Relaxed structures from a DFT study of these cases:
- Mo(C6H6)2 adsorbed on a full inhibitor layer of (dimethylamino)trimethylsilane (bound by SiMe3(NMe2) → SiC5H14N* + ½ H2; 2.0 per nm²) on bare Mo(110)
- the reaction Mo(C6H6)2 → C12H11Mo* + H* (by C-H scission) at a full inhibitor layer of (dimethylamino)trimethylsilane (bound by SiMe3(NMe2) → SiC5H14N* + ½ H2; 2.0 per nm²) on bare Mo(110)
- Mo(C6H6)2 adsorbed on a full inhibitor layer of (dimethylamino)trimethylsilane (bound by SiMe3(NMe2) → SiC5H14N* + ½ H2; 2.0 per nm²), less one molecule per cell, on bare Mo(110)
- the reaction Mo(C6H6)2 → C12H11Mo* + H* (by C-H scission) at a full inhibitor layer of (dimethylamino)trimethylsilane (bound by SiMe3(NMe2) → SiC5H14N* + ½ H2; 2.0 per nm²), less one molecule per cell, on bare Mo(110)

They can include metastable forms and reference structures, such as a clean host or a free molecule. Learned potentials proposed many of the starting structures, and made any amorphous part.

A slab (C27H54Mo89N3Si3), relaxed in r2SCAN+rVV10 with the first 44 atoms held:
176
Lattice="12.9631 0 0 -6.1003 11.8623 0 0 0 30" pbc="T T F"
Mo 6.482 0 6
Mo 9.15 0.539 6
Mo 11.819 1.078 6
Mo 1.525 1.618 6
Mo 4.194 2.157 6
Mo 6.863 2.696 6
Mo 9.532 3.235 6
Mo -0.762 3.774 6
Mo 1.906 4.314 6
Mo 4.575 4.853 6
Mo 7.244 5.392 6
Mo -3.05 5.931 6
Mo -0.381 6.47 6
Mo 2.288 7.01 6
Mo 4.957 7.549 6
Mo 7.625 8.088 6
Mo -2.669 8.627 6
Mo 0 9.166 6
Mo 2.669 9.706 6
Mo 5.338 10.245 6
Mo -4.957 10.784 6
Mo -2.288 11.323 6
Mo 0 0 8.223
Mo 2.669 0.539 8.223
Mo 5.338 1.078 8.223
Mo 8.007 1.618 8.223
Mo 10.676 2.157 8.223
Mo 0.381 2.696 8.223
Mo 3.05 3.235 8.223
Mo 5.719 3.774 8.223
Mo 8.388 4.314 8.223
Mo -1.906 4.853 8.223
Mo 0.763 5.392 8.223
Mo 3.431 5.931 8.223
Mo 6.1 6.47 8.223
Mo 8.769 7.01 8.223
Mo -1.525 7.549 8.223
Mo 1.144 8.088 8.223
Mo 3.813 8.627 8.223
Mo 6.482 9.166 8.223
Mo -3.813 9.706 8.223
Mo -1.144 10.245 8.223
Mo 1.525 10.784 8.223
Mo 4.194 11.323 8.223
Mo -0.758 3.756 10.429
Mo 4.57 4.842 10.448
Mo 4.96 7.547 10.446
Mo 7.608 8.103 10.437
Mo 6.474 0.003 10.452
Mo 9.145 0.53 10.469
Mo 11.817 1.079 10.454
Mo 1.53 1.622 10.467
Mo 4.191 2.135 10.46
Mo 6.879 2.706 10.473
Mo 9.54 3.243 10.465
Mo 1.895 4.307 10.461
Mo 7.244 5.397 10.469
Mo 9.907 5.914 10.47
Mo -0.386 6.457 10.476
Mo 2.296 7.029 10.459
Mo -2.673 8.62 10.466
Mo 0.002 9.177 10.459
Mo 2.672 9.714 10.47
Mo 5.332 10.228 10.467
Mo -4.946 10.799 10.47
Mo -2.283 11.318 10.451
Mo 12.947 0.023 12.581
Mo 5.335 1.071 12.595
Mo 8.012 1.641 12.564
Mo 10.701 2.216 12.58
Mo 3.023 3.287 12.607
Mo 5.686 3.78 12.577
Mo -1.971 4.894 12.629
Mo 0.777 5.408 12.578
Mo 3.455 5.946 12.569
Mo 6.13 6.442 12.564
Mo 8.756 6.994 12.581
Mo -1.483 7.576 12.631
Mo 1.154 8.088 12.591
Mo 6.494 9.167 12.576
Mo -3.799 9.711 12.579
Mo -1.117 10.22 12.567
Mo 4.164 11.383 12.614
Mo 2.666 0.519 12.695
Mo 0.391 2.683 12.655
Mo 3.832 8.582 12.701
Mo 1.562 10.742 12.68
Mo 8.34 4.243 12.78
C -2.63 6.425 14.327
H -3.598 7.049 14.486
C 1.528 3.216 14.551
H 2.633 3.491 14.635
C 2.719 11.191 14.598
H 3.8 11.53 14.685
H -1.879 7.134 14.775
H 4.894 0.403 15.027
H 1.074 4.093 15.043
H 6.092 8.419 15.014
H 12.601 0.124 15.101
H 8.301 0.162 15.096
N 2.785 0.595 15.078
H 0.973 7.917 15.144
N 3.981 8.562 15.105
H 4.309 2.077 15.221
N 8.437 4.313 15.213
H 4.621 6.562 15.303
H 2.865 6.764 15.303
H 5.472 10.067 15.268
H -2.683 10.459 15.325
H -4.443 10.666 15.27
H 7.539 2.422 15.438
H 9.311 2.385 15.37
H -1.362 3.363 15.4
H 6.335 4.45 15.361
H 7.172 6.005 15.419
C 4.129 1.04 15.511
C 5.32 9.02 15.528
C -3.513 11.102 15.643
Si 1.506 1.736 15.686
Si 9.948 5.21 15.682
C 3.802 7.201 15.654
H 0.242 9.403 15.698
Si 2.693 9.695 15.695
C 8.453 2.937 15.757
C 7.22 4.965 15.751
C 1.093 8.739 15.865
C -0.053 0.736 15.958
H 12.071 1.397 16.182
C -1.64 4.063 16.189
H -0.761 4.684 16.396
H 4.252 0.931 16.596
H 5.464 8.891 16.61
H -3.527 11.126 16.741
H 0.095 0.07 16.815
H 7.2 4.928 16.849
H 3.813 7.21 16.755
H 8.486 2.943 16.858
H 1.008 8.311 16.871
H 11.073 3.519 17.105
H 8.853 7.012 17.057
C 9.564 6.201 17.237
H -1.537 8.875 17.235
C 2.01 2.283 17.417
H 2.877 2.947 17.41
C 3.171 10.206 17.448
H 0.004 10.837 17.38
H 4.027 10.886 17.46
H -2.467 6.649 17.595
H 1.177 2.837 17.862
H 2.327 10.72 17.917
H 9.174 5.579 18.048
C -1.665 9.607 18.025
H 2.231 1.44 18.078
H 3.411 9.347 18.084
C -0.792 10.719 18.105
H -3.376 8.607 18.913
C -2.712 9.462 18.968
C -0.958 11.681 19.132
H 5.82 0.663 19.197
H 1.634 7.929 19.175
H -0.335 6.597 19.947
C 1.074 8.247 20.047
C -2.879 10.424 19.995
Mo -0.745 9.627 20.103
C -2 11.532 20.08
H 2.282 10.018 20.38
C -0.041 7.491 20.485
C 1.442 9.431 20.732
H -3.671 10.305 20.724
H 3.978 0.4 20.872
C -0.788 7.918 21.61
H -1.654 7.353 21.933
C 0.696 9.858 21.857
C -0.418 9.101 22.297
H 0.965 10.774 22.369
H -1.003 9.441 23.143

A slab (C27H54Mo89N3Si3), relaxed in r2SCAN+rVV10 with the first 44 atoms held:
176
Lattice="12.9631 0 0 -6.1003 11.8623 0 0 0 30" pbc="T T F"
Mo 6.482 0 6
Mo 9.15 0.539 6
Mo 11.819 1.078 6
Mo 1.525 1.618 6
Mo 4.194 2.157 6
Mo 6.863 2.696 6
Mo 9.532 3.235 6
Mo -0.762 3.774 6
Mo 1.906 4.314 6
Mo 4.575 4.853 6
Mo 7.244 5.392 6
Mo -3.05 5.931 6
Mo -0.381 6.47 6
Mo 2.288 7.01 6
Mo 4.957 7.549 6
Mo 7.625 8.088 6
Mo -2.669 8.627 6
Mo 0 9.166 6
Mo 2.669 9.706 6
Mo 5.338 10.245 6
Mo -4.957 10.784 6
Mo -2.288 11.323 6
Mo 0 0 8.223
Mo 2.669 0.539 8.223
Mo 5.338 1.078 8.223
Mo 8.007 1.618 8.223
Mo 10.676 2.157 8.223
Mo 0.381 2.696 8.223
Mo 3.05 3.235 8.223
Mo 5.719 3.774 8.223
Mo 8.388 4.314 8.223
Mo -1.906 4.853 8.223
Mo 0.763 5.392 8.223
Mo 3.431 5.931 8.223
Mo 6.1 6.47 8.223
Mo 8.769 7.01 8.223
Mo -1.525 7.549 8.223
Mo 1.144 8.088 8.223
Mo 3.813 8.627 8.223
Mo 6.482 9.166 8.223
Mo -3.813 9.706 8.223
Mo -1.144 10.245 8.223
Mo 1.525 10.784 8.223
Mo 4.194 11.323 8.223
Mo -0.758 3.757 10.428
Mo 4.57 4.839 10.45
Mo 4.959 7.545 10.446
Mo 7.606 8.102 10.437
Mo 6.476 0.003 10.455
Mo 9.146 0.532 10.466
Mo 11.82 1.081 10.454
Mo 1.531 1.622 10.467
Mo 4.191 2.135 10.464
Mo 6.879 2.706 10.475
Mo 9.541 3.245 10.466
Mo 1.895 4.306 10.462
Mo 7.243 5.395 10.469
Mo 9.907 5.915 10.468
Mo -0.385 6.457 10.475
Mo 2.298 7.028 10.455
Mo -2.673 8.621 10.465
Mo 0.003 9.18 10.456
Mo 2.673 9.715 10.469
Mo 5.333 10.225 10.464
Mo -4.946 10.798 10.469
Mo -2.283 11.319 10.45
Mo 12.945 0.02 12.578
Mo 5.334 1.069 12.598
Mo 8.015 1.64 12.568
Mo 10.709 2.223 12.58
Mo 3.022 3.283 12.617
Mo 5.687 3.775 12.581
Mo -1.968 4.896 12.629
Mo 0.776 5.414 12.578
Mo 3.452 5.945 12.57
Mo 6.124 6.44 12.565
Mo 8.755 6.992 12.576
Mo -1.473 7.582 12.63
Mo 1.155 8.096 12.584
Mo 6.487 9.164 12.573
Mo -3.799 9.708 12.576
Mo -1.114 10.219 12.568
Mo 4.171 11.384 12.603
Mo 2.663 0.512 12.694
Mo 0.396 2.683 12.662
Mo 3.814 8.583 12.708
Mo 1.564 10.742 12.684
Mo 8.344 4.245 12.779
C -2.622 6.437 14.308
H -3.589 7.07 14.462
C 1.538 3.176 14.567
C 2.752 11.26 14.575
H 3.836 11.607 14.641
H 2.644 3.443 14.654
H -1.87 7.151 14.752
H 4.852 0.302 15.041
H 6.038 8.269 14.979
H 8.345 0.246 15.06
H 12.522 0.157 15.121
N 2.746 0.525 15.088
H 1.087 4.052 15.061
N 3.948 8.588 15.112
N 8.463 4.32 15.211
H 5.562 9.968 15.214
H 4.295 1.978 15.276
H 4.412 6.535 15.285
H 0.757 8.336 15.323
H -2.77 10.368 15.272
H -4.525 10.624 15.286
H 7.636 2.395 15.381
H 9.409 2.424 15.355
H 6.358 4.381 15.377
H 7.138 5.964 15.421
H 2.684 6.903 15.374
C 4.094 0.937 15.536
H -1.331 3.448 15.465
C 5.331 8.94 15.5
C -3.571 11.027 15.631
Si 1.495 1.696 15.7
C 8.523 2.937 15.735
Si 9.945 5.261 15.691
C 3.674 7.247 15.675
Si 2.765 9.818 15.742
C 7.228 4.93 15.758
C -0.093 0.744 15.98
C 1.124 9.002 16.111
H 12.063 1.438 16.226
C -1.628 4.154 16.243
H 0.364 9.783 16.225
H -0.764 4.795 16.446
H 4.205 0.804 16.618
H 5.49 8.821 16.58
H -3.548 11.03 16.732
H 0.041 0.065 16.83
H 8.522 2.916 16.835
H 3.745 7.257 16.774
H 7.222 4.898 16.857
H 8.782 7.106 16.93
H 6.947 0.57 16.977
H 1.179 8.436 17.047
H 11.092 3.617 17.164
C 9.507 6.328 17.18
H 4.381 10.922 17.308
C 2.015 2.245 17.425
H 2.903 2.881 17.41
H 6.124 2.89 17.406
C 3.431 10.391 17.408
H -2.541 6.828 17.514
C 6.475 0.811 17.924
H 1.199 2.83 17.861
H 2.722 11.087 17.866
H 9.114 5.765 18.03
H 2.214 1.409 18.102
H 3.575 9.565 18.112
C 6.008 2.128 18.166
H 10.152 1.442 18.428
H 0.557 10.664 18.727
H 9.342 3.764 18.889
C 0.204 11.671 18.911
C 9.663 1.672 19.37
C 5.382 2.444 19.396
C 9.2 2.984 19.628
H 5.032 3.452 19.581
Mo 7.433 1.553 19.852
C 5.682 0.127 20.144
H 3.71 11.507 20.128
C 9.471 0.652 20.334
C 5.222 1.445 20.387
C 8.54 3.28 20.846
H -0.535 11.225 20.903
H 8.172 4.282 21.033
H 4.753 1.689 21.332
C 8.818 0.949 21.556
C 8.351 2.261 21.812
H 8.653 0.164 22.285
H 7.831 2.481 22.736

A slab (C15H42Mo88N3Si3), relaxed in r2SCAN+rVV10 with the first 44 atoms held:
151
Lattice="12.9631 0 0 -6.1003 11.8623 0 0 0 25" pbc="T T F"
Mo 6.482 0 6
Mo 9.15 0.539 6
Mo 11.819 1.078 6
Mo 1.525 1.618 6
Mo 4.194 2.157 6
Mo 6.863 2.696 6
Mo 9.532 3.235 6
Mo -0.762 3.774 6
Mo 1.906 4.314 6
Mo 4.575 4.853 6
Mo 7.244 5.392 6
Mo -3.05 5.931 6
Mo -0.381 6.47 6
Mo 2.288 7.01 6
Mo 4.957 7.549 6
Mo 7.625 8.088 6
Mo -2.669 8.627 6
Mo 0 9.166 6
Mo 2.669 9.706 6
Mo 5.338 10.245 6
Mo -4.957 10.784 6
Mo -2.288 11.323 6
Mo 0 0 8.223
Mo 2.669 0.539 8.223
Mo 5.338 1.078 8.223
Mo 8.007 1.618 8.223
Mo 10.676 2.157 8.223
Mo 0.381 2.696 8.223
Mo 3.05 3.235 8.223
Mo 5.719 3.774 8.223
Mo 8.388 4.314 8.223
Mo -1.906 4.853 8.223
Mo 0.763 5.392 8.223
Mo 3.431 5.931 8.223
Mo 6.1 6.47 8.223
Mo 8.769 7.01 8.223
Mo -1.525 7.549 8.223
Mo 1.144 8.088 8.223
Mo 3.813 8.627 8.223
Mo 6.482 9.166 8.223
Mo -3.813 9.706 8.223
Mo -1.144 10.245 8.223
Mo 1.525 10.784 8.223
Mo 4.194 11.323 8.223
Mo -0.758 3.755 10.429
Mo 4.572 4.841 10.449
Mo 4.96 7.545 10.446
Mo 7.605 8.102 10.439
Mo 6.477 0.004 10.452
Mo 9.148 0.533 10.467
Mo 11.82 1.081 10.455
Mo 1.532 1.622 10.468
Mo 4.192 2.135 10.46
Mo 6.88 2.707 10.472
Mo 9.54 3.243 10.467
Mo 1.895 4.306 10.462
Mo 7.244 5.396 10.47
Mo 9.906 5.914 10.47
Mo -0.387 6.455 10.476
Mo 2.299 7.028 10.457
Mo -2.675 8.619 10.465
Mo 0 9.174 10.453
Mo 2.674 9.713 10.467
Mo 5.333 10.226 10.467
Mo -4.947 10.798 10.473
Mo -2.284 11.318 10.451
Mo -0.011 0.022 12.584
Mo 5.337 1.071 12.587
Mo 8.023 1.637 12.577
Mo 10.709 2.223 12.583
Mo 3.021 3.288 12.61
Mo 5.684 3.777 12.576
Mo -1.971 4.896 12.629
Mo 0.771 5.416 12.575
Mo 3.451 5.953 12.57
Mo 6.122 6.446 12.57
Mo 8.754 6.996 12.579
Mo -1.482 7.579 12.633
Mo 1.149 8.1 12.582
Mo 6.482 9.162 12.576
Mo -3.8 9.709 12.581
Mo -1.119 10.219 12.563
Mo 4.168 11.387 12.605
Mo 2.676 0.513 12.696
Mo 0.401 2.681 12.66
Mo 3.81 8.592 12.714
Mo 1.556 10.742 12.665
Mo 8.337 4.239 12.782
C -2.634 6.424 14.32
H -3.604 7.048 14.481
C 1.55 3.185 14.562
H 2.65 3.477 14.645
C 2.701 11.291 14.555
H 3.794 11.597 14.646
H -1.885 7.135 14.767
H 8.307 0.283 15.044
H 4.954 0.439 15.037
N 2.842 0.58 15.101
H 1.085 4.053 15.057
H 5.99 8.386 15.064
N 3.887 8.63 15.122
H 6.631 11.854 15.077
H 4.333 2.096 15.24
N 8.418 4.346 15.215
H 0.725 8.233 15.225
H 5.444 10.064 15.25
H 6.318 4.538 15.35
H 4.411 6.595 15.323
H -2.589 10.451 15.3
H -4.35 10.632 15.315
H 9.248 2.403 15.418
H -1.406 3.33 15.385
H 7.194 6.072 15.381
H 2.671 6.906 15.369
C 4.176 1.055 15.526
H 7.477 2.479 15.471
C 5.243 9.036 15.55
Si 1.535 1.699 15.684
C 7.214 5.038 15.734
Si 9.946 5.217 15.682
C 3.642 7.285 15.69
Si 2.647 9.826 15.701
C -3.415 11.079 15.657
C 8.399 2.981 15.787
C -0.011 0.671 15.911
H 12.078 1.315 16.024
C 1.011 8.967 15.987
H 0.214 9.718 15.99
C -1.657 4.045 16.17
H -0.764 4.651 16.353
H 4.305 0.948 16.612
H 5.366 8.943 16.637
H 0.087 0.063 16.817
H 7.189 5.022 16.832
H 3.686 7.306 16.79
H -3.396 11.094 16.757
H 8.425 3.007 16.887
H 1.018 8.466 16.961
H 11.064 3.517 17.097
H 8.87 7.018 17.069
C 9.59 6.214 17.237
C 1.985 2.259 17.425
H 2.847 2.93 17.437
C 3.181 10.408 17.413
H 4.086 11.019 17.38
H -2.436 6.675 17.564
H 1.135 2.812 17.837
H 2.383 11.027 17.833
H 2.187 1.426 18.104
H 9.226 5.598 18.064
H 3.349 9.583 18.111

A slab (C15H42Mo88N3Si3), relaxed in r2SCAN+rVV10 with the first 44 atoms held:
151
Lattice="12.9631 0 0 -6.1003 11.8623 0 0 0 25" pbc="T T F"
Mo 6.482 0 6
Mo 9.15 0.539 6
Mo 11.819 1.078 6
Mo 1.525 1.618 6
Mo 4.194 2.157 6
Mo 6.863 2.696 6
Mo 9.532 3.235 6
Mo -0.762 3.774 6
Mo 1.906 4.314 6
Mo 4.575 4.853 6
Mo 7.244 5.392 6
Mo -3.05 5.931 6
Mo -0.381 6.47 6
Mo 2.288 7.01 6
Mo 4.957 7.549 6
Mo 7.625 8.088 6
Mo -2.669 8.627 6
Mo 0 9.166 6
Mo 2.669 9.706 6
Mo 5.338 10.245 6
Mo -4.957 10.784 6
Mo -2.288 11.323 6
Mo 0 0 8.223
Mo 2.669 0.539 8.223
Mo 5.338 1.078 8.223
Mo 8.007 1.618 8.223
Mo 10.676 2.157 8.223
Mo 0.381 2.696 8.223
Mo 3.05 3.235 8.223
Mo 5.719 3.774 8.223
Mo 8.388 4.314 8.223
Mo -1.906 4.853 8.223
Mo 0.763 5.392 8.223
Mo 3.431 5.931 8.223
Mo 6.1 6.47 8.223
Mo 8.769 7.01 8.223
Mo -1.525 7.549 8.223
Mo 1.144 8.088 8.223
Mo 3.813 8.627 8.223
Mo 6.482 9.166 8.223
Mo -3.813 9.706 8.223
Mo -1.144 10.245 8.223
Mo 1.525 10.784 8.223
Mo 4.194 11.323 8.223
Mo -0.761 3.761 10.424
Mo 4.586 4.858 10.443
Mo 2.286 7.017 10.443
Mo 7.603 8.092 10.424
Mo 5.341 10.232 10.436
Mo 6.487 0.01 10.467
Mo 9.143 0.531 10.464
Mo 11.819 1.074 10.474
Mo 1.538 1.616 10.479
Mo 4.177 2.133 10.484
Mo 6.873 2.719 10.463
Mo 9.531 3.231 10.479
Mo 1.901 4.317 10.463
Mo 7.25 5.398 10.474
Mo 9.896 5.919 10.472
Mo -0.39 6.467 10.467
Mo 4.955 7.539 10.453
Mo -2.683 8.618 10.466
Mo -0.001 9.174 10.454
Mo 2.677 9.71 10.467
Mo -4.934 10.802 10.474
Mo -2.281 11.322 10.458
Mo 6.481 9.137 12.547
Mo -3.826 9.695 12.54
Mo 5.306 1.067 12.601
Mo 8.046 1.587 12.624
Mo 10.736 2.208 12.598
Mo 0.386 2.672 12.629
Mo 3.09 3.298 12.594
Mo 5.738 3.771 12.584
Mo -1.918 4.866 12.587
Mo 0.781 5.426 12.563
Mo 3.435 5.915 12.584
Mo 6.128 6.45 12.593
Mo 8.803 6.962 12.615
Mo -1.506 7.613 12.623
Mo 1.137 8.093 12.583
Mo 3.815 8.592 12.611
Mo -1.151 10.273 12.578
Mo 4.162 11.34 12.618
Mo 6.789 11.839 12.576
Mo 1.515 10.747 12.672
Mo 2.651 0.565 12.844
Mo 8.355 4.227 12.796
C -2.666 6.48 14.325
C 2.05 2.417 14.398
C 2.518 11.756 14.411
H -2.029 5.545 14.526
H 8.256 0.953 14.621
H 3.654 11.86 14.553
H 0.975 2.694 14.652
H 2.603 3.376 14.651
H -2.003 7.265 14.778
H 3.858 8.238 14.922
H 7.467 10.268 14.983
H 0.182 0.113 15.207
N 8.547 4.361 15.229
H 6.673 7.018 15.239
H -3.226 9.519 15.175
N -3.835 11.543 15.19
H 5.116 1.078 15.443
H 9.341 2.415 15.43
H 10.56 3.684 15.43
H 6.449 4.614 15.44
H -1.921 10.689 15.403
H 0.211 9.522 15.471
C -5.221 11.184 15.518
H 7.023 2.95 15.579
Si 9.005 6.068 15.623
H 5.37 10.021 15.599
C -2.955 10.468 15.66
Si 2.638 1.325 15.772
C 9.558 3.426 15.778
C 7.25 3.987 15.837
H 2.296 8.072 15.765
C 3.333 8.375 15.906
C 7.481 7.099 15.97
H 7.766 8.154 16.007
Si 2.218 10.901 16.093
C 4.445 1.515 16.189
H 4.672 2.584 16.245
C 0.572 10.063 16.35
N 3.446 9.716 16.403
H 3.826 7.656 16.576
C 4.833 10.101 16.557
H -0.174 10.813 16.621
H -5.352 11.018 16.597
H -3.042 10.324 16.75
H 9.539 3.431 16.875
H 7.283 4.08 16.933
H 4.923 11.13 16.914
H 7.094 6.823 16.959
H 4.665 1.072 17.165
H 0.599 1.73 17.174
H -2.086 5.586 17.235
H 0.661 9.364 17.187
H 7.7 1.122 17.275
C 1.675 1.663 17.347
C -3.05 6.095 17.272
H 5.337 9.445 17.28
C 8.473 0.36 17.417
H 9.437 0.872 17.408
H -2.859 7.141 17.535
H 2.003 2.62 17.763
H 1.849 0.899 18.112
H 9.324 5.662 18.086
H 2.233 11.783 18.408

A slab (C27H54Mo89N3Si3), relaxed in r2SCAN+rVV10 with the first 44 atoms held:
176
Lattice="12.9631 0 0 -6.1003 11.8623 0 0 0 30" pbc="T T F"
Mo 6.482 0 6
Mo 9.15 0.539 6
Mo 11.819 1.078 6
Mo 1.525 1.618 6
Mo 4.194 2.157 6
Mo 6.863 2.696 6
Mo 9.532 3.235 6
Mo -0.762 3.774 6
Mo 1.906 4.314 6
Mo 4.575 4.853 6
Mo 7.244 5.392 6
Mo -3.05 5.931 6
Mo -0.381 6.47 6
Mo 2.288 7.01 6
Mo 4.957 7.549 6
Mo 7.625 8.088 6
Mo -2.669 8.627 6
Mo 0 9.166 6
Mo 2.669 9.706 6
Mo 5.338 10.245 6
Mo -4.957 10.784 6
Mo -2.288 11.323 6
Mo 0 0 8.223
Mo 2.669 0.539 8.223
Mo 5.338 1.078 8.223
Mo 8.007 1.618 8.223
Mo 10.676 2.157 8.223
Mo 0.381 2.696 8.223
Mo 3.05 3.235 8.223
Mo 5.719 3.774 8.223
Mo 8.388 4.314 8.223
Mo -1.906 4.853 8.223
Mo 0.763 5.392 8.223
Mo 3.431 5.931 8.223
Mo 6.1 6.47 8.223
Mo 8.769 7.01 8.223
Mo -1.525 7.549 8.223
Mo 1.144 8.088 8.223
Mo 3.813 8.627 8.223
Mo 6.482 9.166 8.223
Mo -3.813 9.706 8.223
Mo -1.144 10.245 8.223
Mo 1.525 10.784 8.223
Mo 4.194 11.323 8.223
Mo 9.147 0.539 10.447
Mo 11.827 1.09 10.449
Mo -0.749 3.78 10.429
Mo 4.599 4.852 10.438
Mo 7.596 8.097 10.422
Mo -0.011 9.179 10.441
Mo 5.336 10.234 10.425
Mo 6.492 0.01 10.456
Mo 1.54 1.616 10.455
Mo 4.174 2.125 10.483
Mo 6.875 2.717 10.456
Mo 9.53 3.237 10.473
Mo 1.92 4.32 10.488
Mo 7.253 5.398 10.468
Mo 9.891 5.918 10.459
Mo -0.391 6.469 10.48
Mo 2.288 7 10.495
Mo 4.947 7.533 10.466
Mo -2.685 8.607 10.471
Mo 2.67 9.704 10.477
Mo -4.933 10.802 10.461
Mo -2.283 11.309 10.451
Mo 6.47 9.193 12.534
Mo -3.857 9.696 12.549
Mo 5.347 1.071 12.58
Mo 8.027 1.581 12.615
Mo 10.758 2.218 12.591
Mo 0.401 2.648 12.63
Mo 3.109 3.232 12.582
Mo 5.72 3.767 12.574
Mo -1.939 4.867 12.589
Mo 6.134 6.481 12.617
Mo 8.788 6.945 12.603
Mo -1.568 7.601 12.604
Mo 1.132 8.102 12.613
Mo -1.15 10.269 12.558
Mo 1.531 10.756 12.641
Mo 4.188 11.383 12.555
Mo 6.816 11.858 12.553
Mo 0.742 5.404 12.698
Mo 3.441 5.952 12.723
Mo 3.806 8.675 12.733
Mo 2.683 0.524 12.824
Mo 8.347 4.214 12.772
H 4.597 7.059 13.733
C 2.019 2.197 14.334
H 9.855 0.226 14.393
C -2.761 6.447 14.359
C 2.643 11.761 14.351
H -2.082 5.541 14.545
C 2.265 5.79 14.483
H 1.467 7.801 14.483
H 0.99 2.65 14.569
H 2.709 3.044 14.609
C 1.143 6.695 14.575
H 8.25 0.841 14.716
H -2.149 7.261 14.814
H -3.809 9.317 14.917
H -1.603 10.099 14.98
H 6.53 6.786 15.132
H 5.947 9.042 15.093
H 5.419 10.726 15.102
N 8.502 4.258 15.233
N -3.284 11.344 15.219
H -5.17 10.397 15.299
H 9.375 2.344 15.442
H 6.391 4.421 15.4
N 3.876 9.294 15.381
H -1.214 11.792 15.351
H 10.539 3.661 15.454
C -4.127 10.19 15.523
H 7.03 2.786 15.569
Si 8.887 5.977 15.615
H 0.495 9.5 15.593
C 5.263 9.753 15.573
C -1.91 10.983 15.568
C 2.467 4.998 15.703
Si 2.253 1.07 15.789
C 9.544 3.364 15.791
C 7.211 3.835 15.82
H 3.416 4.475 15.802
C 0.333 6.57 15.81
Si 2.713 10.608 15.809
H -0.165 0.607 15.919
C 7.291 6.902 15.908
H 4.369 7.296 15.854
H -0.434 7.318 15.99
H 7.504 7.967 16.001
H 2.682 7.768 16.181
C 3.737 8.097 16.232
H 4.463 2.02 16.375
C 1.352 4.487 16.427
C 1.074 9.962 16.393
C 0.204 5.318 16.453
H 5.529 9.813 16.641
H -4.028 9.884 16.578
H -1.831 10.699 16.629
C 0.614 0.819 16.66
H 0.517 10.832 16.754
C 3.565 1.754 16.94
H 9.514 3.367 16.889
H 1.353 3.535 16.938
H 7.216 3.943 16.916
H 6.865 6.565 16.861
H 10.459 0.218 17.022
H -0.675 5.014 17.005
H 0.311 1.728 17.186
H 1.161 9.255 17.222
C 9.644 6.086 17.341
H 4.019 8.322 17.266
C 3.44 11.546 17.273
H 0.637 0.003 17.386
H 3.215 2.66 17.44
H -2.382 5.549 17.461
H 8.811 0.425 17.614
Mo 1.881 6.297 17.591
H -3.121 7.141 17.562
H 3.848 1.034 17.711
H 8.947 5.725 18.103
H 3.656 10.892 18.124
H 3.66 4.427 19.221
C 2.95 5.244 19.232
H 4.453 6.81 19.175
H 1.182 3.981 19.305
C 3.395 6.592 19.261
C 1.054 7.424 19.347
H 2.81 8.675 19.259
C 1.548 5.001 19.367
H -0.454 5.849 19.399
C 0.607 6.066 19.373
C 2.454 7.653 19.35
H 0.352 8.243 19.436
